Relaxed structures: R-3c Al2O3(0001) on Cmm2 V2MoO8(010)

3 cells of Al2O3(0001) on 4 of V2MoO8(010), with [1-100] along [001]; the film is strained by +2.6% and −2.8% in the plane and +0.2% along its normal. The learned potential PET-MAD placed the film on the substrate, for up to three pairs of terminations. DFT then relaxed up to 6 Å on each side of the interface, with the rest of the substrate held and the rest of the film rigid, and the same atoms of each slab alone.

The strained slab of R-3c Al2O3(0001) alone (48 Al and 72 O atoms), relaxed in r2SCAN+rVV10:
120
Lattice="0 7.9982 0 -7.3084 -3.9991 0 0 0 28.8" pbc="T T F"
Al -3.092 0.171 6.67
Al -5.528 4.17 6.67
Al -0.656 4.17 6.67
O -6.47 -2.437 6.814
O -3.97 -1.256 6.838
O -6.281 0.212 6.817
O -1.408 0.213 6.817
O -4.034 1.562 6.814
O -6.406 2.743 6.838
O -1.534 2.742 6.838
O -3.845 4.211 6.816
O -1.598 5.561 6.814
Al -5.561 -1.17 7.704
Al -3.125 2.829 7.704
Al -0.689 6.828 7.704
Al -5.566 1.514 7.965
Al -0.694 1.514 7.965
Al -3.13 5.513 7.965
O -7.273 -3.907 8.991
O -4.843 -2.413 8.967
O -7.101 -1.157 8.961
O -2.229 -1.157 8.962
O -4.837 0.092 8.991
O -7.279 1.586 8.967
O -2.407 1.586 8.967
O -4.665 2.842 8.962
O -2.401 4.091 8.991
Al -3.157 0.156 9.854
Al -5.593 4.155 9.854
Al -0.721 4.155 9.854
Al -5.578 -1.134 10.305
Al -3.142 2.865 10.305
Al -0.706 6.864 10.305
O -3.893 -1.052 11.145
O -6.329 2.947 11.145
O -1.457 2.947 11.145
O -6.33 -2.583 11.166
O -6.537 0.184 11.156
O -1.665 0.184 11.156
O -3.894 1.416 11.166
O -4.101 4.183 11.156
O -1.458 5.415 11.166
Al -5.581 1.499 11.998
Al -0.709 1.499 11.998
Al -3.145 5.498 11.998
Al -3.159 0.2 12.477
Al -5.595 4.199 12.477
Al -0.723 4.199 12.477
O -7.282 -3.717 13.31
O -4.639 -2.484 13.32
O -7.284 -1.249 13.329
O -2.412 -1.249 13.329
O -4.846 0.282 13.31
O -7.076 1.515 13.32
O -2.203 1.515 13.32
O -4.848 2.75 13.329
O -2.409 4.282 13.31
Al -5.596 -1.168 14.161
Al -3.159 2.832 14.161
Al -0.723 6.831 14.161
Al -5.582 1.533 14.641
Al -0.709 1.533 14.641
Al -3.146 5.532 14.641
O -6.329 -2.385 15.472
O -4.101 -1.149 15.483
O -6.33 0.083 15.493
O -1.458 0.083 15.493
O -3.893 1.614 15.472
O -6.537 2.85 15.483
O -1.665 2.85 15.483
O -3.894 4.082 15.493
O -1.457 5.613 15.472
Al -3.145 0.166 16.325
Al -5.581 4.165 16.325
Al -0.709 4.165 16.325
Al -5.595 -1.133 16.804
Al -3.159 2.866 16.804
Al -0.723 6.865 16.804
O -7.076 -3.817 17.647
O -7.282 -1.051 17.637
O -2.409 -1.051 17.637
O -4.639 0.182 17.647
O -4.846 2.948 17.637
O -2.203 4.181 17.647
O -4.848 -2.582 17.656
O -7.284 1.417 17.656
O -2.412 1.417 17.656
Al -5.599 1.501 18.492
Al -0.727 1.501 18.492
Al -3.163 5.5 18.492
Al -3.148 0.209 18.949
Al -5.584 4.208 18.949
Al -0.711 4.208 18.949
O -6.511 -2.475 19.838
O -3.897 -1.221 19.832
O -6.339 0.272 19.808
O -1.467 0.272 19.808
O -4.075 1.524 19.838
O -6.333 2.778 19.832
O -1.461 2.778 19.832
O -3.903 4.271 19.808
O -1.638 5.523 19.838
Al -5.61 -1.148 20.83
Al -3.173 2.851 20.83
Al -0.737 6.85 20.83
Al -5.614 1.536 21.09
Al -0.742 1.536 21.09
Al -3.178 5.535 21.09
O -4.771 -2.377 21.959
O -7.14 -1.196 21.984
O -2.268 -1.196 21.984
O -4.891 0.153 21.98
O -0.019 0.153 21.98
O -7.207 1.622 21.959
O -2.335 1.622 21.959
O -4.704 2.803 21.984
O -2.455 4.152 21.98
Al -3.21 0.194 22.167
Al -5.646 4.193 22.167
Al -0.773 4.193 22.167
